Relaxed point defects in BaZnBiAs (I4/mmm)

Each is one defect in a periodic cell, named by the atoms that it adds and removes. Nearby atoms may have rearranged, and its site needn't be the most stable one. Unless it was free, the lattice is the bulk crystal's, which may come from another functional.

One interstitial As atom (As17Ba16Bi16Zn16), relaxed in r2SCAN+rVV10 with the lattice free:
65
Lattice="-0.0001 8.835 0.0001 -8.8476 -8.835 0 -17.6949 -17.6702 23.4065" pbc="T T T"
As -2.191 6.605 2.536
Ba -8.806 -4.427 2.846
Ba -8.807 -0.031 2.847
Ba -4.423 -0.032 2.846
Ba -4.422 4.407 2.847
As -6.615 2.188 4.447
As -11.038 -6.647 4.463
As -6.614 -2.23 4.486
As -11.038 -2.23 4.965
Zn -13.286 -6.646 5.881
Zn -8.791 -6.648 5.881
Zn -6.616 -4.482 5.891
Zn -6.613 0.023 5.891
Zn -11.039 -8.718 5.98
Zn -11.037 -4.576 5.98
Zn -8.701 -2.229 5.987
Zn -4.528 -2.231 5.987
As -13.285 -8.817 7.345
As -13.286 -4.477 7.345
As -8.791 -4.477 7.345
As -8.791 0.018 7.345
Ba -15.462 -11.065 8.834
Ba -15.462 -6.647 8.836
Ba -11.038 -6.647 8.838
Ba -11.038 -2.23 8.752
Bi -17.674 -15.616 11.738
Bi -15.596 -13.273 11.736
Bi -13.247 -11.199 11.701
Bi -17.677 -10.93 11.701
Bi -15.328 -8.856 11.736
Bi -11.172 -8.859 11.701
Bi -13.25 -6.513 11.738
Bi -10.904 -4.435 11.701
Ba -19.886 -15.482 14.61
Ba -15.462 -11.065 14.611
Ba -15.462 -6.647 14.624
Ba -11.038 -2.23 14.598
As -17.677 -13.273 16.087
As -17.676 -8.857 16.087
As -13.247 -8.856 16.087
As -13.248 -4.438 16.087
Zn -19.887 -17.694 17.473
Zn -17.682 -15.483 17.469
Zn -19.885 -13.27 17.473
Zn -15.463 -13.271 17.463
Zn -17.68 -11.064 17.468
Zn -13.244 -11.066 17.468
Zn -15.461 -8.858 17.463
Zn -13.242 -6.646 17.469
As -19.886 -15.482 18.867
As -19.886 -11.065 18.869
As -15.462 -11.065 18.855
As -15.462 -6.647 18.853
Ba -22.109 -17.693 20.312
Ba -22.109 -13.271 20.312
Ba -17.662 -13.271 20.312
Ba -17.662 -8.858 20.312
Bi -26.358 -19.9 23.199
Bi -22.26 -19.899 23.199
Bi -19.885 -17.799 23.2
Bi -19.886 -13.166 23.2
Bi -24.309 -22.257 23.281
Bi -24.31 -17.543 23.281
Bi -21.959 -15.483 23.288
Bi -17.812 -15.482 23.288
